Relaxed structures from a DFT study of the gas-phase ligand exchange Al(CH3CH(CH3)O)(CH3)2 + Zn(C2H5)2 → Al(CH3CH(CH3)O)(C2H5)(CH3) + Zn(C2H5)(CH3)

They can include metastable forms and fragments. Learned potentials proposed many of the starting structures.

A free molecule (1 Al, 6 C, 15 H and 1 O atoms, singlet), relaxed in ωB97X-D3(BJ):
23
pbc="F F F"
Al -0.29 -0.531 -0.578
C 0.348 -1.214 -2.29
H 0.62 -0.355 -2.93
H 1.304 -1.743 -2.119
C -0.646 -2.131 -3.019
H -0.906 -3.015 -2.412
H -0.253 -2.504 -3.98
H -1.594 -1.612 -3.237
C -2.022 -0.964 0.213
H -1.899 -1.516 1.162
H -2.646 -1.585 -0.45
H -2.595 -0.053 0.455
C 1.742 0.809 2.437
H 2.69 1.146 1.987
H 1.803 -0.28 2.587
H 1.63 1.29 3.421
C 0.577 1.158 1.517
H -0.36 0.803 1.993
C 0.457 2.662 1.291
H -0.399 2.888 0.634
H 0.313 3.197 2.243
H 1.37 3.043 0.807
O 0.756 0.508 0.271

The products' complex (1 Al, 9 C, 23 H, 1 O and 1 Zn atoms, singlet), relaxed in ωB97X-D3(BJ):
35
pbc="F F F"
Al 0.019 0.491 -1.669
C 0.816 2.347 -0.919
H 0.115 3.199 -0.897
H 1.73 2.654 -0.382
H 1.174 2.309 -1.967
C -1.102 0.971 -3.2
H -1.65 0.098 -3.594
H -1.858 1.73 -2.931
H -0.512 1.382 -4.038
C -2.196 -1.076 1.51
H -1.584 -0.614 2.301
H -3.073 -0.435 1.33
H -2.545 -2.055 1.874
C -1.389 -1.23 0.229
H -0.517 -1.882 0.429
C -2.201 -1.84 -0.907
H -1.582 -1.964 -1.81
H -2.586 -2.831 -0.623
H -3.052 -1.188 -1.159
O -0.908 0.054 -0.17
Zn 0.283 1.266 0.859
C 0.691 1.404 2.773
H -0.244 1.627 3.318
H 1.353 2.269 2.951
C 1.335 0.13 3.343
H 0.693 -0.757 3.199
H 2.298 -0.095 2.854
H 1.534 0.208 4.427
C 1.556 -0.739 -1.778
H 2.24 -0.449 -2.596
H 1.207 -1.755 -2.044
C 2.333 -0.798 -0.452
H 2.757 0.186 -0.183
H 3.179 -1.506 -0.465
H 1.687 -1.11 0.39

The reactants' complex (1 Al, 9 C, 23 H, 1 O and 1 Zn atoms, singlet), relaxed in ωB97X-D3(BJ):
35
pbc="F F F"
Al 0.456 1.256 1.068
C 0.046 0.776 2.931
H -0.862 1.29 3.294
H -0.125 -0.307 3.063
H 0.861 1.058 3.621
C 1.023 3.08 0.62
H 1.132 3.239 -0.466
H 0.285 3.821 0.978
H 1.987 3.347 1.089
C -2.809 0.833 -1.44
H -2.333 1.638 -2.019
H -2.583 -0.13 -1.931
H -3.9 0.981 -1.463
C -2.289 0.825 -0.01
H -2.508 1.802 0.459
C -2.908 -0.282 0.835
H -2.497 -0.269 1.855
H -4.002 -0.167 0.897
H -2.695 -1.267 0.384
O -0.87 0.68 -0.038
Zn 0.205 -0.859 -0.553
C 0.122 -2.523 -1.582
H -0.019 -2.268 -2.648
H -0.784 -3.084 -1.293
C 1.367 -3.407 -1.413
H 2.288 -2.88 -1.712
H 1.507 -3.718 -0.364
H 1.314 -4.33 -2.017
C 2.001 -0.052 0.386
H 2.189 -1.105 0.671
H 2.45 0.468 1.258
C 2.827 0.314 -0.863
H 2.511 -0.26 -1.752
H 3.904 0.12 -0.73
H 2.708 1.379 -1.115
